Relaxed crystal structures

DyAuIn (P-62m), relaxed in r2SCAN:
{"group": "P-62m", "cell": {"a": 7.647, "c": 4.028}, "sites": [["Dy", "3f", 0.4066, 0, 0], ["Au", "1a", 0, 0, 0], ["Au", "2d", "1/3", "2/3", 0.5], ["In", "3g", 0.7416, 0, 0.5]]}

ThAuAl (P-62m), relaxed in r2SCAN:
{"group": "P-62m", "cell": {"a": 7.306, "c": 4.412}, "sites": [["Th", "3f", 0.417, 0, 0], ["Au", "1a", 0, 0, 0], ["Au", "2d", "1/3", "2/3", 0.5], ["Al", "3g", 0.7643, 0, 0.5]]}

ScAuAl (P-62m), relaxed in r2SCAN:
{"group": "P-62m", "cell": {"a": 7.254, "c": 3.627}, "sites": [["Sc", "3f", 0.4013, 0, 0], ["Au", "1a", 0, 0, 0], ["Au", "2d", "1/3", "2/3", 0.5], ["Al", "3g", 0.7383, 0, 0.5]]}

ScAuBe (P-62m), relaxed in r2SCAN:
{"group": "P-62m", "cell": {"a": 6.475, "c": 4.042}, "sites": [["Sc", "3f", 0.4203, 0, 0], ["Au", "1a", 0, 0, 0], ["Au", "2d", "1/3", "2/3", 0.5], ["Be", "3g", 0.7819, 0, 0.5]]}

HfAuBe (P-62m), relaxed in r2SCAN:
{"group": "P-62m", "cell": {"a": 6.422, "c": 4.064}, "sites": [["Hf", "3f", 0.425, 0, 0], ["Au", "1a", 0, 0, 0], ["Au", "2d", "1/3", "2/3", 0.5], ["Be", "3g", 0.7729, 0, 0.5]]}

HfAuAl (P-62m), relaxed in r2SCAN:
{"group": "P-62m", "cell": {"a": 6.767, "c": 4.103}, "sites": [["Hf", "3f", 0.4193, 0, 0], ["Au", "1a", 0, 0, 0], ["Au", "2d", "1/3", "2/3", 0.5], ["Al", "3g", 0.7506, 0, 0.5]]}

Hf3CuAu2Al3 (P-62m), relaxed in r2SCAN:
{"group": "P-62m", "cell": {"a": 6.736, "c": 3.994}, "sites": [["Hf", "3f", 0.4085, 0, 0], ["Cu", "1a", 0, 0, 0], ["Au", "2d", "1/3", "2/3", 0.5], ["Al", "3g", 0.7609, 0, 0.5]]}

Hf3IrAu2Al3 (P-62m), relaxed in r2SCAN:
{"group": "P-62m", "cell": {"a": 6.689, "c": 4.105}, "sites": [["Hf", "3f", 0.4097, 0, 0], ["Ir", "1a", 0, 0, 0], ["Au", "2d", "1/3", "2/3", 0.5], ["Al", "3g", 0.7596, 0, 0.5]]}

Hf3Au2BeAl3 (P-62m), relaxed in r2SCAN:
{"group": "P-62m", "cell": {"a": 6.814, "c": 3.85}, "sites": [["Hf", "3f", 0.3944, 0, 0], ["Be", "1a", 0, 0, 0], ["Au", "2d", "1/3", "2/3", 0.5], ["Al", "3g", 0.7615, 0, 0.5]]}

Hf3IrAu2Al3 (P3m1), relaxed in r2SCAN:
{"group": "P3m1", "cell": {"a": 4.391, "c": 9.452}, "sites": [["Hf", "1a", 0, 0, 0], ["Hf", "1a", 0, 0, 0.3436], ["Hf", "1a", 0, 0, 0.6533], ["Au", "1b", "1/3", "2/3", 0.1442], ["Al", "1c", "2/3", "1/3", 0.1954], ["Ir", "1c", "2/3", "1/3", 0.4921], ["Al", "1b", "1/3", "2/3", 0.5048], ["Au", "1b", "1/3", "2/3", 0.8373], ["Al", "1c", "2/3", "1/3", 0.8]]}

Hf3IrAu2Al3 (P-6), relaxed in r2SCAN:
{"group": "P-6", "cell": {"a": 6.841, "c": 3.947}, "sites": [["Hf", "3j", 0.4119, 0.9857, 0], ["Au", "1a", 0, 0, 0], ["Ir", "1d", "1/3", "2/3", 0.5], ["Au", "1f", "2/3", "1/3", 0.5], ["Al", "3k", 0.7448, 0.9947, 0.5]]}
